Relaxed surfaces of ZnSb2 (Pbca)

Miller indices refer to the conventional cell with roughly a = 19.8 Å, b = 8.5 Å, c = 8.8 Å. A slab's termination, or an adsorbate's site, needn't be the most stable one. Unless it was free, the lattice is the bulk crystal's, which may come from another functional.

A (100) slab (32 Sb and 16 Zn atoms), relaxed in r2SCAN:
48
Lattice="8.4913 0 0 0 8.8428 0 0 0 32.0657" pbc="T T F"
Sb 0.565 1.089 6.97
Sb 3.68 5.51 6.97
Zn 3.063 1.097 7.736
Zn 1.183 5.518 7.736
Sb 0.001 3.328 8.641
Sb 4.245 7.749 8.641
Sb 4.2 3.293 8.682
Sb 0.046 7.715 8.682
Zn 6.358 3.317 10.207
Zn 6.379 7.738 10.207
Sb 2.081 3.325 10.566
Sb 2.165 7.746 10.566
Sb 6.336 1.107 11.583
Sb 6.401 5.528 11.583
Zn 2.127 1.115 11.957
Zn 2.119 5.536 11.957
Sb 4.278 1.027 13.492
Sb 8.435 1.194 13.46
Sb 8.459 5.448 13.492
Sb 4.302 5.615 13.46
Zn 7.658 3.317 14.895
Zn 5.079 7.739 14.895
Sb 4.969 3.323 15.015
Sb 7.768 7.745 15.015
Sb 0.723 3.323 17.051
Sb 3.522 7.745 17.051
Zn 3.413 3.317 17.17
Zn 0.833 7.739 17.17
Sb 0.032 1.027 18.574
Sb 4.189 1.194 18.606
Sb 4.214 5.448 18.574
Sb 0.056 5.615 18.606
Zn 6.372 1.115 20.109
Zn 6.364 5.536 20.109
Sb 2.09 1.107 20.482
Sb 2.155 5.528 20.482
Sb 6.326 3.325 21.5
Sb 6.411 7.746 21.5
Zn 2.112 3.317 21.859
Zn 2.133 7.738 21.859
Sb 4.247 3.328 23.425
Sb 8.445 3.293 23.384
Sb 4.292 7.715 23.384
Sb 8.49 7.749 23.425
Zn 7.308 1.097 24.329
Zn 5.429 5.518 24.329
Sb 4.811 1.089 25.095
Sb 7.926 5.51 25.095

A (210) slab (64 Sb and 32 Zn atoms), relaxed in r2SCAN:
96
Lattice="8.8428 0 0 0 26.105 0 0 0 25.112" pbc="T T F"
Sb 3.339 11.365 7.164
Sb 1.082 24.418 7.164
Sb 5.525 6.642 7.517
Sb 1.121 6.728 7.519
Sb 7.739 19.694 7.517
Sb 3.301 19.781 7.519
Sb 3.28 0.016 7.745
Zn 3.287 2.627 7.67
Zn 7.77 2.652 7.709
Sb 1.141 13.069 7.745
Zn 1.134 15.679 7.67
Zn 5.494 15.705 7.709
Sb 7.752 0.036 7.782
Sb 5.512 13.089 7.782
Sb 5.52 3.867 8.045
Sb 1.115 3.96 7.988
Zn 7.745 11.729 8.049
Sb 7.744 16.92 8.045
Sb 3.306 17.012 7.988
Zn 5.519 24.782 8.049
Zn 7.738 6.984 9.006
Zn 5.526 20.036 9.006
Sb 3.332 7.252 9.245
Sb 1.089 20.304 9.245
Zn 3.33 9.911 9.411
Zn 1.092 22.963 9.411
Sb 7.744 9.631 9.615
Sb 5.52 22.683 9.615
Sb 3.313 0.225 10.582
Sb 7.742 0.184 10.619
Sb 5.522 13.237 10.619
Sb 1.108 13.277 10.582
Sb 1.187 3.872 10.833
Sb 3.235 16.925 10.833
Sb 5.452 3.86 10.882
Sb 7.812 16.912 10.882
Sb 1.236 10.487 11.014
Sb 5.415 10.451 11.024
Sb 3.186 23.54 11.014
Sb 7.849 23.504 11.024
Zn 3.318 5.459 11.223
Zn 1.103 18.511 11.223
Sb 7.74 5.492 11.288
Sb 5.524 18.544 11.288
Zn 1.101 1.302 11.461
Zn 5.535 1.282 11.47
Zn 7.729 14.334 11.47
Zn 3.321 14.355 11.461
Zn 1.113 10.256 13.642
Zn 3.308 23.308 13.642
Zn 5.522 10.235 13.651
Zn 7.742 23.288 13.651
Sb 3.319 6.046 13.824
Sb 1.102 19.098 13.824
Zn 7.74 6.079 13.89
Zn 5.524 19.131 13.89
Sb 5.657 1.05 14.098
Sb 0.993 1.086 14.088
Sb 3.428 14.138 14.088
Sb 7.607 14.102 14.098
Sb 1.03 7.677 14.23
Sb 3.391 20.73 14.23
Sb 5.608 7.665 14.279
Sb 7.656 20.718 14.279
Sb 7.734 11.313 14.53
Sb 3.321 11.353 14.493
Sb 1.1 24.405 14.493
Sb 5.53 24.365 14.53
Sb 3.323 1.907 15.497
Sb 1.099 14.959 15.497
Zn 7.751 1.627 15.701
Zn 5.513 14.679 15.701
Sb 7.753 4.286 15.867
Sb 5.511 17.338 15.867
Zn 3.317 4.553 16.106
Zn 1.104 17.606 16.106
Sb 5.537 7.578 17.124
Sb 1.099 7.67 17.067
Zn 1.098 12.86 17.063
Sb 7.728 20.63 17.124
Sb 3.322 20.722 17.067
Zn 3.324 25.913 17.063
Sb 3.331 11.501 17.33
Sb 1.091 24.554 17.33
Zn 3.349 8.885 17.403
Zn 7.708 8.91 17.442
Sb 7.702 11.521 17.367
Zn 1.073 21.938 17.403
Zn 5.556 21.963 17.442
Sb 5.563 24.574 17.367
Sb 5.542 4.809 17.593
Sb 1.103 4.896 17.595
Sb 3.318 17.948 17.595
Sb 7.722 17.861 17.593
Sb 7.76 0.172 17.948
Sb 5.504 13.225 17.948

A (310) slab (64 Sb and 32 Zn atoms), relaxed in r2SCAN with the first 48 atoms held:
96
Lattice="8.8428 0 0 0 32.2797 0 0 0 27.4318" pbc="T T F"
Sb 5.524 19.766 11.471
Zn 1.103 19.93 11.488
Sb 5.526 26.934 11.521
Sb 1.105 26.97 11.494
Sb 3.226 13.69 11.657
Sb 7.822 13.68 11.685
Sb 5.617 29.741 11.727
Sb 1.021 29.771 11.723
Zn 3.315 11.049 11.796
Zn 7.736 11.034 11.808
Zn 1.103 15.186 12.305
Sb 3.319 2.49 12.355
Zn 7.74 2.466 12.519
Sb 5.524 15.162 12.469
Zn 1.106 6.619 13.016
Zn 5.528 6.603 13.028
Sb 1.021 3.973 13.139
Sb 3.226 20.191 13.098
Sb 7.822 20.161 13.101
Sb 5.617 3.962 13.167
Sb 3.317 22.998 13.303
Sb 7.738 22.962 13.331
Zn 7.74 30.002 13.336
Sb 3.319 30.166 13.353
Sb 7.74 0.275 14.079
Zn 3.319 0.44 14.096
Sb 7.738 7.444 14.129
Sb 3.317 7.48 14.101
Sb 3.401 10.28 14.331
Sb 7.648 10.251 14.334
Sb 1.195 26.48 14.265
Sb 5.442 26.469 14.293
Zn 1.106 23.839 14.404
Zn 5.528 23.823 14.416
Zn 3.319 27.975 14.913
Sb 1.103 15.279 14.963
Zn 5.524 15.256 15.126
Sb 7.74 27.952 15.077
Zn 3.315 19.408 15.624
Zn 7.736 19.393 15.636
Sb 1.195 0.701 15.705
Sb 5.442 0.671 15.709
Sb 3.401 16.762 15.747
Sb 7.648 16.751 15.775
Sb 1.105 3.508 15.91
Sb 5.526 3.472 15.938
Zn 5.524 10.512 15.943
Sb 1.103 10.676 15.961
Sb 3.35 9.19 6.895
Sb 1.099 10.653 7.846
Zn 7.753 9.166 7.914
Sb 5.562 10.655 7.923
Zn 1.13 13.215 8.299
Zn 5.503 13.22 8.355
Sb 7.763 6.724 8.821
Sb 7.743 14.336 8.918
Sb 3.311 14.411 8.895
Zn 3.337 7.692 9.049
Sb 7.719 17.149 9.001
Sb 3.33 17.209 9.017
Sb 1.102 21.737 9.532
Zn 5.511 22.111 10.388
Sb 5.525 7.319 10.484
Sb 1.137 7.388 10.491
Sb 3.243 23.346 10.46
Sb 7.8 23.317 10.489
Zn 5.53 17.171 10.574
Sb 5.528 10.144 10.727
Sb 1.103 10.22 10.666
Sb 1.095 17.361 10.783
Zn 3.299 25.908 10.816
Zn 7.755 25.842 10.967
Zn 3.334 4.599 16.465
Zn 7.72 4.534 16.616
Sb 5.517 13.081 16.649
Sb 1.107 20.298 16.705
Sb 5.524 20.222 16.766
Sb 3.379 7.124 16.943
Zn 1.108 13.271 16.858
Sb 1.103 23.123 16.948
Sb 5.559 23.054 16.941
Sb 7.664 7.096 16.972
Zn 1.09 8.33 17.043
Sb 5.523 8.704 17.9
Sb 7.751 13.233 18.415
Sb 3.298 13.293 18.431
Zn 7.758 22.75 18.383
Sb 7.733 16.031 18.537
Sb 3.322 16.106 18.514
Sb 3.342 23.717 18.611
Zn 1.081 17.221 19.077
Zn 5.552 17.227 19.133
Sb 1.14 19.787 19.509
Zn 3.331 21.276 19.518
Sb 5.521 19.789 19.586
Sb 7.771 21.252 20.537

A (110) slab (64 Sb and 32 Zn atoms), relaxed in r2SCAN with the first 48 atoms held:
96
Lattice="8.8428 0 0 0 21.5676 0 0 0 31.7298" pbc="T T F"
Zn 3.319 9.613 12.696
Sb 1.195 7.99 12.852
Sb 5.442 7.994 12.882
Sb 7.74 9.671 12.85
Sb 3.401 18.754 12.938
Sb 7.648 18.729 12.956
Zn 1.103 0.915 13.589
Zn 1.106 14.913 13.558
Zn 5.528 14.905 13.576
Sb 5.524 0.762 13.654
Sb 3.317 4.477 13.693
Sb 7.738 4.459 13.735
Sb 3.317 16.191 14.092
Sb 7.738 16.173 14.134
Zn 5.524 19.736 14.238
Sb 1.103 19.888 14.173
Zn 1.106 5.745 14.251
Zn 5.528 5.738 14.269
Sb 3.226 1.921 14.871
Sb 7.822 1.897 14.889
Sb 1.021 12.656 14.946
Sb 3.319 10.98 14.977
Sb 5.617 12.661 14.975
Zn 7.74 11.038 15.131
Zn 1.103 18.725 16.599
Sb 1.021 6.298 16.841
Sb 3.226 17.102 16.755
Sb 7.822 17.107 16.784
Sb 5.524 18.783 16.753
Sb 5.617 6.274 16.858
Zn 7.736 2.45 17.479
Zn 3.315 2.458 17.461
Zn 3.319 10.027 17.492
Sb 7.74 9.875 17.556
Sb 1.105 13.59 17.596
Sb 5.526 13.572 17.638
Sb 1.105 3.736 17.995
Sb 5.526 3.718 18.036
Zn 7.74 7.281 18.141
Sb 3.319 7.433 18.076
Zn 7.736 14.85 18.171
Zn 3.315 14.858 18.153
Sb 3.401 0.201 18.848
Sb 1.195 11.034 18.774
Sb 5.442 11.009 18.791
Sb 7.648 0.205 18.878
Sb 1.103 20.092 18.879
Zn 5.524 20.15 19.034
Sb 1.21 15.83 6.882
Sb 5.443 15.893 6.949
Sb 3.352 13.96 7.13
Zn 7.742 14.715 7.605
Sb 5.551 9.698 8.874
Sb 1.099 9.81 8.855
Sb 1.109 16.803 9.535
Sb 5.519 16.826 9.624
Zn 3.331 13.35 9.678
Sb 7.732 13.172 9.836
Zn 3.275 5.95 10.148
Sb 1.11 7.301 10.083
Zn 7.782 5.971 10.177
Sb 5.526 7.192 10.159
Zn 7.733 10.514 10.236
Sb 3.342 10.77 10.328
Zn 3.281 17.691 10.548
Zn 7.767 17.659 10.558
Sb 1.091 1.635 10.999
Sb 3.245 3.485 11.021
Sb 1.2 14.344 10.986
Sb 5.439 14.341 11.013
Sb 7.8 3.507 11.052
Zn 5.522 2.352 11.565
Zn 3.321 5.843 20.164
Sb 1.043 4.688 20.678
Sb 5.598 4.71 20.709
Sb 7.752 6.56 20.73
Sb 3.404 15.422 20.717
Sb 7.643 15.419 20.744
Zn 1.075 12.104 21.172
Zn 5.562 12.072 21.182
Sb 5.501 18.993 21.402
Zn 1.11 19.249 21.494
Sb 7.733 0.894 21.647
Sb 3.317 1.004 21.571
Zn 1.061 2.225 21.553
Zn 5.568 2.246 21.581
Sb 1.111 16.591 21.894
Sb 3.324 12.937 22.105
Zn 5.512 16.413 22.051
Sb 7.734 12.96 22.195
Sb 7.744 19.952 22.875
Sb 3.292 20.065 22.856
Zn 1.101 15.048 24.125
Sb 5.491 15.803 24.6
Sb 3.4 13.87 24.781
Sb 7.633 13.933 24.847
